Relaxed structures from a DFT study of SiFI2 adsorbed on Co/Si-terminated CoSi(100)

They can include metastable forms and reference structures, such as a clean host or a free molecule. Learned potentials proposed many of the starting structures, and made any amorphous part.

A slab (Co48FI2Si49), relaxed in rev-vdW-DF2 with the first 48 atoms held:
100
Lattice="12.4992 0 0 -3.1248 9.3744 0 0 0 25" pbc="T T F"
Co 0 2.219 6
Co 6.25 2.219 6
Co 3.125 5.344 6
Co 9.374 5.344 6
Co 0 8.469 6
Co 6.25 8.469 6
Si 0.983 0 6.055
Si 7.232 0 6.055
Si 4.107 3.125 6.055
Si 10.357 3.125 6.055
Si 0.983 6.25 6.055
Si 7.232 6.25 6.055
Si 4.687 0.58 6.874
Si 10.937 0.58 6.874
Co 2.468 1.562 6.929
Co 8.718 1.562 6.929
Si 1.562 3.704 6.874
Si 7.812 3.704 6.874
Co -0.657 4.687 6.929
Co 5.593 4.687 6.929
Si -1.562 6.829 6.874
Si 4.687 6.829 6.874
Co 2.468 7.812 6.929
Co 8.718 7.812 6.929
Co 4.687 2.468 8.21
Co 10.937 2.468 8.21
Co 1.562 5.593 8.21
Co 7.812 5.593 8.21
Co -1.562 8.718 8.21
Co 4.687 8.718 8.21
Si 0.58 1.562 8.264
Si 6.829 1.562 8.264
Si 3.704 4.687 8.264
Si 9.954 4.687 8.264
Si 0.58 7.812 8.264
Si 6.829 7.812 8.264
Co 5.344 0 9.139
Co 11.594 0 9.139
Si 3.125 0.983 9.084
Si 9.374 0.983 9.084
Co 2.219 3.125 9.139
Co 8.469 3.125 9.139
Si 0 4.107 9.084
Si 6.25 4.107 9.084
Co -0.906 6.25 9.139
Co 5.344 6.25 9.139
Si 3.125 7.232 9.084
Si 9.374 7.232 9.084
Co 0.01 2.233 10.421
Co 6.266 2.211 10.43
Co 3.137 5.332 10.428
Co 9.384 5.344 10.431
Co 0.026 8.466 10.419
Co 6.257 8.465 10.421
Si 0.99 0.009 10.458
Si 4.109 3.127 10.493
Si 10.359 3.134 10.495
Si 0.991 6.239 10.49
Si 7.226 6.245 10.498
Si 4.114 9.365 10.502
Si 4.715 0.559 11.291
Si 10.942 0.575 11.303
Co 8.744 1.529 11.327
Co 2.482 1.553 11.31
Si 1.58 3.693 11.337
Si 7.819 3.682 11.309
Co 5.606 4.651 11.32
Si -1.55 6.821 11.303
Si 4.694 6.807 11.31
Co 2.498 7.769 11.308
Co 8.704 7.816 11.308
Co -0.658 4.703 11.351
Co -1.524 8.728 12.538
Co 4.727 2.469 12.606
Co 10.974 2.483 12.615
Co 1.597 5.597 12.623
Co 7.851 5.597 12.618
Co 4.75 8.729 12.631
Si 0.577 1.541 12.739
Si 9.979 4.649 12.845
Si 0.6 7.762 12.813
Si 6.853 1.528 12.851
Si 3.707 4.616 12.907
Si 6.866 7.795 12.899
Si 3.239 0.875 13.42
Co 8.463 3.048 13.428
Co 5.329 6.179 13.406
Si 9.413 7.169 13.391
Co 2.213 9.294 13.398
Si 9.508 0.926 13.495
Co 2.168 2.969 13.516
Si 6.335 4.049 13.472
Si 0.058 4.093 13.491
Si 3.222 7.169 13.47
Co 8.557 9.281 13.508
Co -0.964 6.224 13.555
Si -2.976 9.284 15.46
I 1.8 2.089 15.987
I -1.177 7.181 15.976
F 8.867 9.233 16.938

A slab (Co48FI2Si49), relaxed in rev-vdW-DF2 with the first 48 atoms held:
100
Lattice="12.4992 0 0 -3.1248 9.3744 0 0 0 25" pbc="T T F"
Co 0 2.219 6
Co 6.25 2.219 6
Co 3.125 5.344 6
Co 9.374 5.344 6
Co 0 8.469 6
Co 6.25 8.469 6
Si 0.983 0 6.055
Si 7.232 0 6.055
Si 4.107 3.125 6.055
Si 10.357 3.125 6.055
Si 0.983 6.25 6.055
Si 7.232 6.25 6.055
Si 4.687 0.58 6.874
Si 10.937 0.58 6.874
Co 2.468 1.562 6.929
Co 8.718 1.562 6.929
Si 1.562 3.704 6.874
Si 7.812 3.704 6.874
Co -0.657 4.687 6.929
Co 5.593 4.687 6.929
Si -1.562 6.829 6.874
Si 4.687 6.829 6.874
Co 2.468 7.812 6.929
Co 8.718 7.812 6.929
Co 4.687 2.468 8.21
Co 10.937 2.468 8.21
Co 1.562 5.593 8.21
Co 7.812 5.593 8.21
Co -1.562 8.718 8.21
Co 4.687 8.718 8.21
Si 0.58 1.562 8.264
Si 6.829 1.562 8.264
Si 3.704 4.687 8.264
Si 9.954 4.687 8.264
Si 0.58 7.812 8.264
Si 6.829 7.812 8.264
Co 5.344 0 9.139
Co 11.594 0 9.139
Si 3.125 0.983 9.084
Si 9.374 0.983 9.084
Co 2.219 3.125 9.139
Co 8.469 3.125 9.139
Si 0 4.107 9.084
Si 6.25 4.107 9.084
Co -0.906 6.25 9.139
Co 5.344 6.25 9.139
Si 3.125 7.232 9.084
Si 9.374 7.232 9.084
Co 0.028 2.216 10.418
Co 6.267 2.217 10.429
Co 3.138 5.334 10.426
Co 9.377 5.337 10.412
Co 0.017 8.475 10.427
Co 6.258 8.477 10.43
Si 7.233 0.009 10.509
Si 4.116 3.119 10.493
Si 10.366 3.114 10.472
Si 0.984 6.256 10.485
Si 7.225 6.252 10.48
Si -2.13 9.369 10.493
Si 4.702 0.565 11.314
Si 10.949 0.562 11.301
Co 2.494 1.547 11.345
Si 1.594 3.683 11.311
Si 7.816 3.692 11.326
Co -0.651 4.671 11.307
Co 5.605 4.658 11.315
Si -1.55 6.819 11.296
Si 4.683 6.816 11.308
Co 2.474 7.785 11.312
Co 8.731 7.788 11.296
Co 8.734 1.568 11.355
Co 4.752 2.486 12.62
Co 11.017 2.478 12.582
Co 1.573 5.594 12.588
Co 7.84 5.628 12.592
Co -1.524 8.691 12.618
Co 4.722 8.732 12.621
Si 9.943 4.659 12.715
Si 0.619 1.491 12.807
Si 3.704 4.644 12.847
Si 6.84 7.794 12.844
Si 6.882 1.553 12.905
Si 0.603 7.755 12.931
Si 0.099 4.002 13.433
Co 5.315 6.186 13.42
Co 2.214 9.317 13.411
Co 8.46 9.309 13.418
Si 3.24 0.915 13.493
Si 9.485 0.938 13.482
Co 2.211 3.006 13.517
Co 8.52 3.077 13.536
Si 6.347 4.079 13.472
Co -0.937 6.083 13.508
Si 3.196 7.176 13.469
Si 9.43 7.176 13.45
Si -1.268 5.365 15.473
I 1.434 3.301 15.957
I 9.273 3.671 15.991
F -0.978 5.85 16.979
